Relaxed structures: Si0.09375Ge0.90625/Si0.96875Sn0.03125 on Si0.375Ge0.625(001)

Each layer is strained to the substrate's lattice, and an alloy is one quasirandom cell.

Bulk Si0.96875Sn0.03125, strained in its (001) plane (Si0.96875Sn0.03125), relaxed in r2SCAN+rVV10:
{"group": "P-4m2", "cell": {"a": 7.874, "c": 10.772}, "sites": [["Si", "1a", 0, 0, 0], ["Si", "1b", 0.5, 0.5, 0], ["Si", "1d", 0, 0, 0.5], ["Si", "2g", 0, 0.5, 0.4995], ["Si", "2g", 0, 0.5, 0.9996], ["Si", "4j", 0, 0.2476, 0.1224], ["Si", "4j", 0, 0.2496, 0.6249], ["Si", "4k", 0.2353, 0.5, 0.366], ["Si", "4k", 0.2501, 0.5, 0.875], ["Si", "8l", 0.2475, 0.2478, 0.2474], ["Sn", "1c", 0.5, 0.5, 0.5]]}

A superlattice of the two layers (42 Ge, 53 Si and 1 Sn atoms), relaxed in r2SCAN:
96
Lattice="7.8743 0 0 0 7.8743 0 0 0 33.1709" pbc="T T T"
Si 0.02 0.005 0.688
Ge 3.916 0.005 0.685
Ge 3.948 3.932 0.669
Ge 7.864 3.932 0.672
Si 1.943 0.002 2.065
Ge 5.932 0.028 2.091
Ge 1.969 3.936 2.088
Ge 5.906 3.909 2.122
Ge 1.964 1.937 3.483
Si 5.909 1.962 3.51
Ge 1.964 5.938 3.482
Ge 5.909 5.912 3.51
Ge 3.959 1.96 4.904
Ge 7.851 1.964 4.909
Ge 0.005 5.911 4.932
Ge 3.931 5.915 4.927
Ge 3.94 0.005 6.358
Ge 7.871 0.005 6.357
Ge 0 3.932 6.351
Ge 3.937 3.933 6.352
Ge 1.968 0.005 7.784
Ge 5.906 0 7.79
Ge 1.964 3.933 7.79
Ge 5.911 3.937 7.797
Ge 1.963 1.964 9.222
Ge 5.911 1.96 9.229
Ge 1.963 5.911 9.221
Ge 5.911 5.915 9.229
Ge 3.932 1.962 10.646
Ge 0.005 1.936 10.671
Ge 0.001 5.938 10.676
Ge 3.937 5.912 10.651
Si 0.022 0.004 12.093
Ge 3.913 0.004 12.095
Ge 3.94 3.933 12.069
Ge 7.872 3.933 12.07
Si 1.941 0.001 13.469
Ge 5.934 0.027 13.488
Ge 1.968 3.937 13.491
Ge 5.906 3.91 13.506
Ge 1.963 1.937 14.886
Si 5.91 1.966 14.899
Ge 1.963 5.938 14.886
Ge 5.91 5.908 14.9
Ge 3.966 1.961 16.3
Ge 7.845 1.968 16.311
Ge 3.938 5.913 16.326
Ge 7.873 5.906 16.336
Si 3.953 0.006 17.696
Si 7.858 0.005 17.698
Si 3.937 3.932 17.694
Si 7.873 3.932 17.707
Si 1.969 0.007 18.984
Si 1.971 3.93 19.032
Si 5.903 3.937 19.04
Si 5.905 0 19.051
Si 1.969 1.939 20.343
Si 1.969 5.935 20.33
Si 5.904 1.971 20.388
Si 5.904 5.903 20.387
Si 0.023 1.948 21.698
Si 3.914 1.948 21.7
Si 0.025 5.926 21.694
Si 3.912 5.926 21.695
Si 0.12 3.938 22.974
Si 3.818 3.938 22.974
Si 0.004 7.873 23.077
Si 3.933 7.873 23.078
Si 1.969 0 24.423
Si 1.969 3.937 24.416
Sn 5.906 3.938 24.421
Si 5.905 7.873 24.429
Si 1.969 1.966 25.767
Si 1.969 5.908 25.767
Si 5.905 1.851 25.871
Si 5.905 6.023 25.871
Si 0.022 1.946 27.147
Si 0.021 5.928 27.146
Si 3.916 5.926 27.149
Si 3.916 1.948 27.15
Si 0 3.938 28.46
Si 3.938 3.938 28.47
Si 0.032 7.873 28.501
Si 3.906 7.873 28.502
Si 5.907 -0.001 29.797
Si 1.963 3.94 29.807
Si 5.912 3.938 29.81
Si 1.969 7.872 29.854
Si 5.911 1.959 31.142
Si 5.911 5.915 31.144
Si 1.965 1.976 31.155
Si 1.965 5.898 31.167
Si 0 1.943 32.488
Si 3.938 1.967 32.465
Si 3.944 5.907 32.476
Si 7.869 5.931 32.499
